Relaxed structures: Pnma Co2Si(001) on Pna21 ZnCl2(110)

7 cells of Co2Si(001) on 2 of ZnCl2(110), with [2-10] along [1-10]; the film is strained by +2.1% and −4.8% in the plane and +1.0% along its normal. The learned potential PET-MAD placed the film on the substrate, for up to three pairs of terminations. DFT then relaxed up to 6 Å on each side of the interface, with the rest of the substrate held and the rest of the film rigid, and the same atoms of each slab alone.

The interface (64 Cl, 112 Co, 56 Si and 32 Zn atoms), relaxed in r2SCAN+rVV10:
264
Lattice="0 9.8617 0 -12.1117 0 0 0 0 48" pbc="T T F"
Cl -8.183 3.799 7.382
Cl -2.127 3.799 7.382
Cl -8.369 0.134 8.425
Cl -2.314 0.134 8.425
Zn -8.99 2.383 8.759
Zn -2.934 2.383 8.759
Cl -11.282 2.093 8.904
Cl -5.226 2.093 8.904
Cl -8.42 6.469 9.621
Cl -2.364 6.469 9.621
Cl -11.425 8.465 9.962
Cl -5.369 8.465 9.962
Zn -9.13 8.633 10.001
Zn -3.074 8.633 10.001
Zn -6.336 6.497 10.316
Zn -0.28 6.497 10.316
Zn -6.082 2.758 10.85
Zn -0.026 2.758 10.85
Cl -8.318 2.836 10.957
Cl -2.262 2.836 10.957
Cl -11.283 4.902 11.303
Cl -5.227 4.902 11.303
Cl -8.352 9.195 12.079
Cl -2.296 9.195 12.079
Cl -11.326 1.494 12.575
Cl -5.271 1.494 12.575
Cl -8.33 5.75 13.338
Cl -2.274 5.75 13.338
Zn -9.095 7.853 13.741
Zn -3.039 7.853 13.741
Cl -11.368 7.794 13.79
Cl -5.312 7.794 13.79
Cl -8.34 2.264 14.499
Cl -2.284 2.264 14.499
Zn -6.067 2.226 14.565
Zn -0.011 2.226 14.565
Cl -11.368 4.319 15.02
Cl -5.312 4.319 15.02
Zn -9.095 4.357 14.954
Zn -3.039 4.357 14.954
Cl -8.34 8.65 15.729
Cl -2.284 8.65 15.729
Zn -6.067 8.591 15.778
Zn -0.011 8.591 15.778
Cl -11.358 0.832 16.181
Cl -5.302 0.832 16.181
Cl -8.33 5.104 16.96
Cl -2.274 5.104 16.96
Cl -11.358 7.229 17.421
Cl -5.302 7.229 17.421
Cl -8.33 1.639 18.2
Cl -2.274 1.639 18.2
Zn -9.095 3.742 18.603
Zn -3.039 3.742 18.603
Cl -11.368 3.683 18.652
Cl -5.312 3.683 18.652
Cl -8.34 8.015 19.361
Zn -6.067 7.976 19.427
Cl -2.284 8.015 19.361
Zn -0.011 7.976 19.427
Zn -9.095 0.246 19.816
Zn -3.039 0.246 19.816
Cl -11.368 0.207 19.882
Cl -5.312 0.207 19.882
Cl -8.34 4.539 20.591
Zn -6.067 4.48 20.64
Cl -2.284 4.539 20.591
Zn -0.011 4.48 20.64
Cl -11.358 6.583 21.044
Cl -5.302 6.583 21.044
Cl -2.331 1.24 21.709
Cl -8.301 0.653 21.958
Cl -11.241 2.975 22.109
Cl -5.484 3.136 22.34
Cl -2.008 7.82 22.859
Zn -2.925 9.821 23.497
Cl -5.196 9.823 23.683
Zn -8.824 9.347 23.839
Zn -11.631 3.919 24.111
Cl -11.045 9.266 24.143
Cl -1.772 4.185 24.184
Zn -5.606 4.278 24.274
Cl -10.494 5.791 24.377
Cl -4.599 6.235 24.458
Zn -2.294 6.333 24.512
Cl -7.781 7.56 24.667
Cl -1.771 0.83 25.189
Cl -7.557 4.304 25.389
Cl -8.119 0.971 25.555
Cl -4.471 2.816 25.62
Zn -5.784 0.633 25.818
Cl -11.106 2.489 25.824
Cl -0.787 7.162 26.163
Zn -11.54 0.104 26.285
Zn -9.065 6.279 26.341
Cl -3.925 8.452 26.439
Co -9.186 0.74 27.674
Co -0.536 2.184 27.693
Co -7.503 4.896 27.696
Co -11.084 6.386 27.745
Co -3.907 3.395 27.753
Co -2.296 7.726 27.781
Co -5.573 9.085 27.769
Si -6.627 6.949 28.034
Si -10.039 8.39 28.019
Si -11.89 4.232 28.133
Si -3.204 5.498 28.117
Si -4.866 1.303 28.18
Si -8.364 2.785 28.151
Si -1.446 9.796 28.157
Co -11.38 0.234 28.722
Co -9.744 4.511 28.783
Co -7.876 8.721 28.791
Co -2.678 1.633 28.881
Co -6.196 3.055 28.86
Co -1.081 5.908 28.949
Co -4.462 7.272 28.904
Co -5.344 5.199 29.143
Co -8.812 6.634 29.064
Co -7.043 0.976 29.182
Co -10.515 2.389 29.186
Co -1.902 3.803 29.177
Co -0.16 8.038 29.245
Co -3.561 9.421 29.289
Si -9.196 0.681 29.972
Si -0.538 2.092 29.986
Si -4.026 3.51 30.03
Si -7.49 4.913 29.955
Si -10.931 6.317 30.01
Si -2.278 7.718 30.079
Si -5.736 9.144 30.056
Co -6.612 7.082 30.345
Co -10.04 8.491 30.329
Co -1.357 0.047 30.424
Co -4.831 1.445 30.422
Co -8.301 2.856 30.397
Co -11.775 4.259 30.405
Co -3.137 5.664 30.415
Co -11.147 0.812 31.201
Co -2.507 2.227 31.244
Co -5.993 3.635 31.231
Co -9.433 5.032 31.2
Co -7.72 9.26 31.216
Co -0.773 6.446 31.263
Co -4.258 7.847 31.257
Si -6.818 1.569 31.534
Si -10.272 2.979 31.534
Si -1.628 4.39 31.537
Si -5.115 5.799 31.518
Si -8.562 7.205 31.497
Si -3.341 0.169 31.56
Si -11.98 8.624 31.552
Co -8.947 1.29 32.331
Co -0.29 2.697 32.335
Co -3.771 4.116 32.341
Co -7.238 5.525 32.318
Co -10.662 6.922 32.326
Co -5.498 9.747 32.346
Co -2.019 8.339 32.351
Co -1.162 0.598 32.787
Co -4.627 2.006 32.782
Co -8.084 3.412 32.777
Co -11.543 4.819 32.778
Co -2.897 6.229 32.782
Co -6.364 7.634 32.765
Co -9.819 9.047 32.76
Si -11.142 0.88 33.56
Si -2.491 2.289 33.56
Si -5.951 3.698 33.56
Si -9.412 5.106 33.56
Si -0.761 6.515 33.56
Si -4.221 7.924 33.56
Si -7.681 9.333 33.56
Co -3.383 0.103 33.864
Co -6.844 1.512 33.864
Co -10.304 2.921 33.864
Co -1.653 4.329 33.864
Co -5.113 5.738 33.864
Co -8.574 7.147 33.864
Co -12.034 8.556 33.864
Co -9.179 0.749 34.762
Co -0.528 2.158 34.762
Co -3.988 3.567 34.762
Co -7.449 4.975 34.762
Co -10.909 6.384 34.762
Co -2.258 7.793 34.762
Co -5.718 9.202 34.762
Si -4.881 1.38 35.067
Si -8.341 2.789 35.067
Si -11.802 4.197 35.067
Si -3.15 5.606 35.067
Si -6.611 7.015 35.067
Si -10.071 8.424 35.067
Si -1.42 9.833 35.067
Co -11.405 0.24 35.829
Co -2.753 1.649 35.829
Co -6.214 3.057 35.829
Co -9.674 4.466 35.829
Co -1.023 5.875 35.829
Co -4.484 7.284 35.829
Co -7.944 8.693 35.829
Co -7.079 0.941 36.263
Co -10.539 2.35 36.263
Co -1.888 3.759 36.263
Co -5.348 5.168 36.263
Co -8.809 6.577 36.263
Co -0.158 7.985 36.263
Co -3.618 9.394 36.263
Si -9.196 0.698 37.079
Si -0.545 2.107 37.079
Si -4.005 3.516 37.079
Si -7.466 4.924 37.079
Si -10.926 6.333 37.079
Si -2.275 7.742 37.079
Si -5.735 9.151 37.079
Co -1.383 0.058 37.381
Co -4.844 1.467 37.381
Co -8.305 2.876 37.381
Co -11.765 4.285 37.381
Co -3.114 5.694 37.381
Co -6.574 7.103 37.381
Co -10.035 8.511 37.381
Co -11.169 0.807 38.213
Co -2.518 2.216 38.213
Co -5.978 3.625 38.213
Co -9.439 5.033 38.213
Co -0.788 6.442 38.213
Co -4.248 7.851 38.213
Co -7.709 9.26 38.213
Si -3.368 0.14 38.482
Si -6.829 1.548 38.482
Si -10.29 2.957 38.482
Si -1.638 4.366 38.482
Si -5.099 5.775 38.482
Si -8.559 7.184 38.482
Si -12.02 8.592 38.482
Co -8.95 1.296 39.398
Co -0.298 2.704 39.398
Co -3.759 4.113 39.398
Co -7.219 5.522 39.398
Co -10.68 6.931 39.398
Co -2.029 8.34 39.398
Co -5.489 9.748 39.398
Co -1.153 0.619 39.771
Co -4.614 2.028 39.771
Co -8.074 3.437 39.771
Co -11.534 4.846 39.771
Co -2.883 6.254 39.771
Co -6.344 7.663 39.771
Co -9.804 9.072 39.771
Si -11.086 1.008 40.536
Si -2.435 2.417 40.536
Si -5.895 3.826 40.536
Si -9.356 5.234 40.536
Si -0.704 6.643 40.536
Si -4.165 8.052 40.536
Si -7.625 9.461 40.536
Co -3.319 0.262 40.665
Co -6.779 1.671 40.665
Co -10.24 3.08 40.665
Co -1.589 4.489 40.665
Co -5.049 5.898 40.665
Co -8.51 7.307 40.665
Co -11.97 8.715 40.665

The strained slab of Pnma Co2Si(001) alone (112 Co and 56 Si atoms), relaxed in r2SCAN+rVV10:
168
Lattice="0 9.8617 0 -12.1117 0 0 0 0 25.92" pbc="T T F"
Co -9.218 0.643 6.545
Co -0.567 2.052 6.545
Co -4.027 3.461 6.545
Co -7.488 4.87 6.545
Co -10.948 6.279 6.545
Co -2.297 7.687 6.545
Co -5.758 9.096 6.545
Si -4.907 1.31 6.688
Si -8.368 2.718 6.688
Si -11.828 4.127 6.688
Si -3.177 5.536 6.688
Si -6.637 6.945 6.688
Si -10.098 8.354 6.688
Si -1.447 9.762 6.688
Co -11.398 0.25 7.476
Co -2.747 1.659 7.476
Co -6.207 3.067 7.476
Co -9.668 4.476 7.476
Co -1.017 5.885 7.476
Co -4.477 7.294 7.476
Co -7.938 8.703 7.476
Co -7.058 0.989 7.82
Co -10.518 2.397 7.82
Co -1.867 3.806 7.82
Co -5.327 5.215 7.82
Co -8.788 6.624 7.82
Co -0.137 8.033 7.82
Co -3.597 9.442 7.82
Si -9.192 0.706 8.738
Si -0.541 2.114 8.738
Si -4.002 3.523 8.738
Si -7.462 4.932 8.738
Si -10.922 6.341 8.738
Si -2.271 7.75 8.738
Si -5.732 9.158 8.738
Co -1.388 0.046 9.027
Co -4.848 1.455 9.027
Co -8.309 2.864 9.027
Co -11.769 4.273 9.027
Co -3.118 5.681 9.027
Co -6.579 7.09 9.027
Co -10.039 8.499 9.027
Co -11.173 0.798 9.883
Co -2.522 2.207 9.883
Co -5.982 3.616 9.883
Co -9.442 5.024 9.883
Co -0.791 6.433 9.883
Co -4.252 7.842 9.883
Co -7.712 9.251 9.883
Si -3.361 0.155 10.164
Si -6.822 1.564 10.164
Si -10.282 2.973 10.164
Si -1.631 4.382 10.164
Si -5.091 5.791 10.164
Si -8.552 7.199 10.164
Si -12.012 8.608 10.164
Co -8.947 1.301 10.994
Co -0.296 2.709 10.994
Co -3.757 4.118 10.994
Co -7.217 5.527 10.994
Co -10.677 6.936 10.994
Co -2.026 8.345 10.994
Co -5.487 9.754 10.994
Co -1.164 0.595 11.422
Co -4.624 2.004 11.422
Co -8.085 3.413 11.422
Co -11.545 4.821 11.422
Co -2.894 6.23 11.422
Co -6.354 7.639 11.422
Co -9.815 9.048 11.422
Si -11.139 0.883 12.208
Si -2.488 2.292 12.208
Si -5.949 3.7 12.208
Si -9.409 5.109 12.208
Si -0.758 6.518 12.208
Si -4.218 7.927 12.208
Si -7.679 9.336 12.208
Co -3.381 0.106 12.511
Co -6.841 1.514 12.511
Co -10.302 2.923 12.511
Co -1.65 4.332 12.511
Co -5.111 5.741 12.511
Co -8.571 7.15 12.511
Co -12.032 8.559 12.511
Co -9.176 0.751 13.409
Co -0.525 2.16 13.409
Co -3.985 3.569 13.409
Co -7.446 4.978 13.409
Co -10.906 6.387 13.409
Co -2.255 7.796 13.409
Co -5.716 9.204 13.409
Si -4.878 1.383 13.714
Si -8.338 2.791 13.714
Si -11.799 4.2 13.714
Si -3.148 5.609 13.714
Si -6.608 7.018 13.714
Si -10.069 8.427 13.714
Si -1.417 9.835 13.714
Co -11.402 0.243 14.476
Co -2.751 1.651 14.476
Co -6.211 3.06 14.476
Co -9.672 4.469 14.476
Co -1.02 5.878 14.476
Co -4.481 7.287 14.476
Co -7.941 8.695 14.476
Co -7.076 0.944 14.91
Co -10.536 2.353 14.91
Co -1.885 3.762 14.91
Co -5.346 5.17 14.91
Co -8.806 6.579 14.91
Co -0.155 7.988 14.91
Co -3.615 9.397 14.91
Si -9.193 0.701 15.727
Si -0.542 2.109 15.727
Si -4.002 3.518 15.727
Si -7.463 4.927 15.727
Si -10.923 6.336 15.727
Si -2.272 7.745 15.727
Si -5.733 9.153 15.727
Co -1.381 0.061 16.029
Co -4.841 1.47 16.029
Co -8.302 2.879 16.029
Co -11.762 4.288 16.029
Co -3.111 5.696 16.029
Co -6.572 7.105 16.029
Co -10.032 8.514 16.029
Co -11.166 0.81 16.86
Co -2.515 2.219 16.86
Co -5.976 3.627 16.86
Co -9.436 5.036 16.86
Co -0.785 6.445 16.86
Co -4.245 7.854 16.86
Co -7.706 9.263 16.86
Si -3.366 0.142 17.13
Si -6.826 1.551 17.13
Si -10.287 2.96 17.13
Si -1.636 4.369 17.13
Si -5.096 5.778 17.13
Si -8.556 7.186 17.13
Si -12.017 8.595 17.13
Co -8.947 1.298 18.045
Co -0.296 2.707 18.045
Co -3.756 4.116 18.045
Co -7.216 5.525 18.045
Co -10.677 6.933 18.045
Co -2.026 8.342 18.045
Co -5.486 9.751 18.045
Co -1.15 0.622 18.419
Co -4.611 2.031 18.419
Co -8.071 3.439 18.419
Co -11.532 4.848 18.419
Co -2.881 6.257 18.419
Co -6.341 7.666 18.419
Co -9.802 9.075 18.419
Si -11.083 1.01 19.183
Si -2.432 2.419 19.183
Si -5.892 3.828 19.183
Si -9.353 5.237 19.183
Si -0.702 6.646 19.183
Si -4.162 8.055 19.183
Si -7.623 9.463 19.183
Co -3.316 0.265 19.312
Co -6.777 1.674 19.312
Co -10.237 3.083 19.312
Co -1.586 4.492 19.312
Co -5.046 5.9 19.312
Co -8.507 7.309 19.312
Co -11.967 8.718 19.312

The interface (64 Cl, 112 Co, 56 Si and 32 Zn atoms), relaxed in r2SCAN+rVV10:
264
Lattice="0 9.8617 0 -12.1117 0 0 0 0 48" pbc="T T F"
Cl -11.153 5.271 7.374
Cl -5.098 5.271 7.374
Cl -8.323 9.799 8.289
Cl -2.267 9.799 8.289
Cl -11.457 1.963 8.804
Cl -5.401 1.963 8.804
Zn -9.324 1.631 9.24
Zn -3.268 1.631 9.24
Zn -11.888 6.138 9.185
Zn -5.832 6.138 9.185
Cl -8.158 6.219 9.27
Cl -2.103 6.219 9.27
Zn -8.984 8.181 9.857
Zn -2.928 8.181 9.857
Cl -11.248 8.257 9.857
Cl -5.192 8.257 9.857
Cl -8.386 2.979 10.699
Cl -2.33 2.979 10.699
Zn -6.088 2.904 10.783
Zn -0.032 2.904 10.783
Cl -11.398 4.959 11.16
Cl -5.342 4.959 11.16
Cl -8.335 9.14 11.839
Cl -2.279 9.14 11.839
Cl -11.423 1.441 12.364
Cl -5.367 1.441 12.364
Cl -8.33 5.75 13.156
Cl -2.274 5.75 13.156
Cl -11.368 7.794 13.608
Cl -5.312 7.794 13.608
Zn -9.095 7.853 13.559
Zn -3.039 7.853 13.559
Cl -8.34 2.264 14.317
Cl -2.284 2.264 14.317
Zn -6.067 2.226 14.383
Zn -0.011 2.226 14.383
Cl -11.368 4.319 14.838
Cl -5.312 4.319 14.838
Zn -9.095 4.357 14.772
Zn -3.039 4.357 14.772
Cl -8.34 8.65 15.547
Cl -2.284 8.65 15.547
Zn -6.067 8.591 15.596
Zn -0.011 8.591 15.596
Cl -11.358 0.832 15.999
Cl -5.302 0.832 15.999
Cl -8.33 5.104 16.779
Cl -2.274 5.104 16.779
Cl -11.358 7.229 17.239
Cl -5.302 7.229 17.239
Cl -8.33 1.639 18.018
Cl -2.274 1.639 18.018
Zn -9.095 3.742 18.421
Zn -3.039 3.742 18.421
Cl -11.368 3.683 18.47
Cl -5.312 3.683 18.47
Cl -8.34 8.015 19.179
Zn -6.067 7.976 19.245
Cl -2.284 8.015 19.179
Zn -0.011 7.976 19.245
Zn -9.095 0.246 19.634
Zn -3.039 0.246 19.634
Cl -11.368 0.207 19.7
Cl -5.312 0.207 19.7
Cl -8.34 4.539 20.41
Cl -2.284 4.539 20.41
Zn -6.067 4.48 20.458
Zn -0.011 4.48 20.458
Cl -11.358 6.583 20.862
Cl -5.302 6.583 20.862
Cl -2.328 1.097 21.605
Cl -8.421 0.8 21.752
Cl -5.114 3.155 22.045
Cl -11.411 3.155 22.146
Cl -2.331 7.67 22.771
Cl -8.285 7.315 23.014
Zn -3.068 9.742 23.39
Zn -9.129 9.386 23.523
Cl -8.14 3.649 23.556
Cl -11.373 9.145 23.771
Zn -5.914 3.985 23.989
Cl -5.235 9.754 24.048
Zn -0.016 3.895 24.177
Cl -2.239 4.259 24.237
Zn -8.988 5.606 24.276
Cl -5.357 6.202 24.292
Zn -3.112 6.339 24.42
Cl -11.173 5.872 24.809
Cl -2.037 1.026 25.064
Cl -8.257 0.438 25.402
Cl -10.973 2.368 25.424
Zn -12.092 0.182 25.749
Cl -5.053 3.166 25.899
Cl -2.6 7.699 26.226
Cl -7.949 5.181 26.352
Zn -5.741 9.689 26.366
Co -7.826 0.048 27.705
Co -11.262 1.496 27.686
Co -6.152 4.232 27.667
Co -9.531 5.702 27.815
Co -0.961 7.106 27.755
Co -4.228 8.44 27.764
Co -2.634 2.866 27.856
Si -3.437 0.782 28.091
Si -6.984 2.188 28.146
Si -1.739 5.013 28.079
Si -5.182 6.425 28.088
Si -8.713 7.897 28.093
Si -12.085 9.262 28.074
Si -10.404 3.644 28.174
Co -5.587 0.467 28.764
Co -3.899 4.706 28.845
Co -10.842 7.518 28.834
Co -9.114 1.9 28.873
Co -0.45 3.299 28.857
Co -7.321 6.09 28.891
Co -2.128 8.93 28.914
Co -6.496 8.194 29.1
Co -1.322 1.164 29.167
Co -4.775 2.566 29.208
Co -11.691 5.391 29.164
Co -9.972 9.618 29.177
Co -8.238 3.967 29.254
Co -3.029 6.774 29.255
Si -7.817 0.046 29.967
Si -11.294 1.46 29.983
Si -6.081 4.274 29.992
Si -0.894 7.089 30.034
Si -4.37 8.488 30.022
Si -2.636 2.855 30.075
Si -9.562 5.675 30.068
Co -3.535 0.684 30.385
Co -6.979 2.088 30.403
Co -10.449 3.505 30.429
Co -1.785 4.908 30.392
Co -5.256 6.331 30.39
Co -8.713 7.732 30.377
Co -0.051 9.152 30.388
Co -9.321 1.314 31.234
Co -0.658 2.734 31.243
Co -4.135 4.139 31.24
Co -11.05 6.967 31.239
Co -5.865 9.774 31.202
Co -7.58 5.55 31.25
Co -2.399 8.37 31.253
Si -1.557 0.564 31.523
Si -5.019 1.961 31.546
Si -11.94 4.794 31.537
Si -3.29 6.188 31.547
Si -6.747 7.616 31.511
Si -10.202 9.017 31.532
Si -8.476 3.367 31.554
Co -11.536 0.842 32.335
Co -2.883 2.239 32.345
Co -6.341 3.657 32.34
Co -1.155 6.474 32.344
Co -4.626 7.885 32.337
Co -8.067 9.292 32.328
Co -9.808 5.068 32.354
Co -3.753 0.128 32.78
Co -7.214 1.539 32.781
Co -10.669 2.945 32.789
Co -2.022 4.356 32.778
Co -5.48 5.768 32.779
Co -8.94 7.18 32.776
Co -0.29 8.587 32.775
Si -9.347 1.252 33.564
Si -0.696 2.661 33.564
Si -4.156 4.07 33.564
Si -7.616 5.479 33.564
Si -11.077 6.888 33.564
Si -2.426 8.297 33.564
Si -5.886 9.705 33.564
Co -1.533 0.621 33.868
Co -4.994 2.03 33.868
Co -8.454 3.438 33.868
Co -11.915 4.847 33.868
Co -3.263 6.256 33.868
Co -6.724 7.665 33.868
Co -10.184 9.074 33.868
Co -11.31 1.384 34.766
Co -2.659 2.792 34.766
Co -6.119 4.201 34.766
Co -9.58 5.61 34.766
Co -0.928 7.019 34.766
Co -4.389 8.428 34.766
Co -7.849 9.837 34.766
Si -3.496 0.753 35.071
Si -6.957 2.162 35.071
Si -10.417 3.57 35.071
Si -1.766 4.979 35.071
Si -5.227 6.388 35.071
Si -8.687 7.797 35.071
Si -0.036 9.206 35.071
Co -5.624 0.484 35.833
Co -9.084 1.893 35.833
Co -0.433 3.301 35.833
Co -3.893 4.71 35.833
Co -7.354 6.119 35.833
Co -10.814 7.528 35.833
Co -2.163 8.937 35.833
Co -1.298 1.191 36.267
Co -4.759 2.6 36.267
Co -8.219 4.009 36.267
Co -11.68 5.418 36.267
Co -3.029 6.826 36.267
Co -6.489 8.235 36.267
Co -9.95 9.644 36.267
Si -7.832 0.026 37.083
Si -11.293 1.435 37.083
Si -2.642 2.843 37.083
Si -6.102 4.252 37.083
Si -9.563 5.661 37.083
Si -0.911 7.07 37.083
Si -4.372 8.479 37.083
Co -3.533 0.665 37.385
Co -6.994 2.074 37.385
Co -10.454 3.483 37.385
Co -1.803 4.892 37.385
Co -5.263 6.301 37.385
Co -8.724 7.709 37.385
Co -0.072 9.118 37.385
Co -9.32 1.326 38.217
Co -0.668 2.734 38.217
Co -4.129 4.143 38.217
Co -7.589 5.552 38.217
Co -11.05 6.961 38.217
Co -2.399 8.37 38.217
Co -5.859 9.778 38.217
Si -1.548 0.584 38.486
Si -5.008 1.993 38.486
Si -8.469 3.402 38.486
Si -11.93 4.811 38.486
Si -3.278 6.219 38.486
Si -6.739 7.628 38.486
Si -10.199 9.037 38.486
Co -11.539 0.837 39.402
Co -2.888 2.246 39.402
Co -6.348 3.655 39.402
Co -9.809 5.064 39.402
Co -1.158 6.472 39.402
Co -4.618 7.881 39.402
Co -8.079 9.29 39.402
Co -3.763 0.105 39.775
Co -7.224 1.513 39.775
Co -10.684 2.922 39.775
Co -2.033 4.331 39.775
Co -5.494 5.74 39.775
Co -8.954 7.149 39.775
Co -0.303 8.557 39.775
Si -9.403 1.125 40.54
Si -0.752 2.534 40.54
Si -4.212 3.942 40.54
Si -7.673 5.351 40.54
Si -11.133 6.76 40.54
Si -2.482 8.169 40.54
Si -5.942 9.578 40.54
Co -1.598 0.461 40.669
Co -5.058 1.87 40.669
Co -8.519 3.279 40.669
Co -11.979 4.688 40.669
Co -3.328 6.096 40.669
Co -6.788 7.505 40.669
Co -10.249 8.914 40.669
